Relaxed surfaces of La4Y2O9 (C2/m)

Miller indices refer to the conventional cell with roughly a = 14.4 Å, b = 3.7 Å, c = 9.0 Å, beta = 100.0°. A slab's termination, or an adsorbate's site, needn't be the most stable one. Unless it was free, the lattice is the bulk crystal's, which may come from another functional.

A (001) slab (16 La, 36 O and 8 Y atoms), relaxed in r2SCAN with the first 32 atoms held:
60
Lattice="7.2909 0 0 -1.8227 7.3836 0 0 0 33.3904" pbc="T T F"
Y 1.823 6.604 12.355
Y 5.468 6.604 12.355
O 0 1.276 13.189
O 3.645 1.276 13.189
O 0 6.307 13.657
O 3.645 6.307 13.657
O 1.823 3.553 14.13
O 5.468 3.553 14.13
La 1.823 1.069 15.087
La 5.468 1.069 15.087
La 0 4.474 15.264
La 3.645 4.474 15.264
O 0 1.99 16.222
O 3.645 1.99 16.222
O 0 6.619 16.695
O 3.645 6.619 16.695
O 1.823 4.267 17.163
O 5.468 4.267 17.163
Y 1.823 6.322 17.996
Y 5.468 6.322 17.996
La 0 3.018 18.416
La 3.645 3.018 18.416
O 0 0.758 19.259
O 3.645 0.758 19.259
O 0 5.542 19.613
O 3.645 5.542 19.613
O 1.823 2.944 19.968
O 5.468 2.944 19.968
La 1.823 0.683 20.811
La 5.468 0.683 20.811
Y 1.823 4.763 21.231
Y 5.468 4.763 21.231
O 5.458 1.386 8.115
O 1.833 5.971 8.536
O 5.469 6.023 8.571
Y 3.859 0.665 9.174
Y 7.074 0.714 9.181
La 3.658 4.858 9.46
La 0 4.999 9.551
O 0.038 2.619 10.322
O 3.592 2.571 10.291
O 5.47 0.018 10.686
O 0.004 7.329 10.735
O 1.879 4.786 11.14
O 5.416 4.767 11.154
La 1.824 2.539 11.903
La 5.462 2.576 11.928
O 5.481 6.85 22.022
O 1.808 6.817 22.051
O -0.047 4.451 22.544
O 3.69 4.494 22.551
O 1.849 1.65 23.015
O 5.459 1.677 23.043
La 3.62 6.749 23.948
La 0.086 6.621 23.978
La 0.111 2.561 24.138
La 3.536 2.652 24.163
O 0.05 0.175 24.908
O 3.636 0.356 24.929
O 1.768 3.902 24.901

A (20-1) slab (12 La, 27 O and 6 Y atoms), relaxed in r2SCAN with the first 19 atoms held:
45
Lattice="3.6455 0 0 1.8227 10.4636 0 0 0 33.0829" pbc="T T F"
O 1.823 1.905 12.737
O 1.823 9.388 12.671
O 1.823 4.648 14.083
O 3.645 7.629 14.149
Y 3.645 5.594 15.023
La 1.823 8.906 15.035
La 1.823 2.298 15.144
O 3.645 0.847 15.324
O 3.645 3.798 16.325
O 1.823 6.553 16.541
O 3.645 9.307 16.757
O 1.823 1.794 17.758
La 3.645 0.344 17.939
La 1.823 4.2 18.048
Y 3.645 7.511 18.06
O 3.645 5.477 18.934
O 1.823 8.458 19
O 3.645 0.737 20.346
O 1.823 3.718 20.412
O 3.645 1.077 7.994
O 3.645 8.386 7.973
Y 1.823 9.404 8.663
La 1.823 2.214 8.779
O 1.823 4.722 8.832
La 3.645 6.2 8.956
O 1.823 7.68 10.118
O 1.823 0.048 10.328
O 3.645 2.781 10.516
O 3.645 5.678 11.404
La 1.823 4.206 11.679
Y 3.645 0.937 11.768
La 3.645 8.131 11.78
Y 1.823 1.704 21.315
La 3.645 4.974 21.302
La 1.823 8.899 21.404
O 3.645 7.427 21.678
O 3.645 10.324 22.567
O 3.645 2.593 22.755
O 1.823 5.426 22.965
La 3.645 6.905 24.126
La 3.645 0.428 24.304
O 1.823 8.384 24.251
Y 1.823 3.701 24.42
O 1.823 1.564 25.089
O 3.645 4.719 25.11
